Relaxed point defects in RbIr2Sb2 (I4/mmm)

Each is one defect in a periodic cell, named by the atoms that it adds and removes. Nearby atoms may have rearranged, and its site needn't be the most stable one. Unless it was free, the lattice is the bulk crystal's, which may come from another functional.

One interstitial He atom (HeIr26Rb13Sb26), relaxed in r2SCAN with the lattice free:
66
Lattice="10.4589 2.0948 7.6285 -2.0924 10.476 -7.6283 -16.7328 -25.1414 15.2564" pbc="T T T"
Sb -6.269 2.105 -2.248
Rb -4.175 0.005 0.018
Rb 0.01 0.306 0.018
Rb 0.007 4.237 0.018
Rb 4.189 8.392 0.017
Sb -6.269 -2.088 2.288
Sb -2.093 -2.086 2.295
Sb -2.095 2.121 2.294
Sb 2.117 2.117 2.3
Sb 6.264 6.284 2.302
Ir -8.359 -6.28 3.84
Ir -4.185 -6.275 3.844
Ir -6.262 -4.179 3.829
Ir -2.088 -4.182 3.83
Ir -4.181 -2.086 3.837
Ir 0.007 -2.085 3.826
Ir -2.085 0.015 3.823
Ir 2.103 0.012 3.829
Ir 0.008 2.103 3.819
Ir 4.2 2.104 3.842
Ir 2.104 4.206 3.834
Ir 6.277 4.194 3.834
Ir 8.373 6.298 3.82
Sb -12.561 -8.381 5.361
Sb -8.349 -8.387 5.369
Sb -4.174 -4.178 5.377
Sb 0.008 -4.181 5.362
Sb 0.007 0.011 5.362
Sb 4.189 0.007 5.375
Sb 8.364 4.216 5.369
Rb -10.451 -10.501 7.646
Rb -6.265 -10.471 7.646
Rb -6.27 -6.271 7.646
Rb -2.086 -6.27 7.646
Rb -2.08 -2.088 7.646
Rb 2.095 -2.082 7.645
Sb -16.718 -16.751 9.923
Sb -12.538 -12.563 9.92
Sb -8.359 -12.56 9.93
Sb -8.349 -8.386 9.922
Sb -4.176 -8.371 9.911
Sb 0.008 -4.181 9.93
Sb 4.187 -4.177 9.922
Ir -12.552 -18.845 11.447
Ir -4.167 -10.466 11.449
Ir -16.725 -18.851 11.451
Ir -10.454 -16.752 11.461
Ir -14.629 -16.749 11.463
Ir -12.547 -14.657 11.454
Ir -8.359 -14.656 11.467
Ir -10.452 -12.556 11.468
Ir -6.264 -12.559 11.463
Ir -8.358 -10.467 11.472
Ir -6.263 -8.365 11.457
Ir -2.089 -8.377 11.457
Ir 0.007 -6.273 11.472
Sb -14.638 -18.843 12.998
Sb -10.46 -14.656 12.996
Sb -6.259 -14.656 12.997
Sb -6.25 -10.454 12.991
Sb -2.08 -10.468 12.999
Rb -12.543 -20.94 15.274
Rb -8.361 -17.049 15.273
He -8.36 -14.657 15.274
Rb -4.174 -12.562 15.274
Sb -2.081 -14.654 17.542
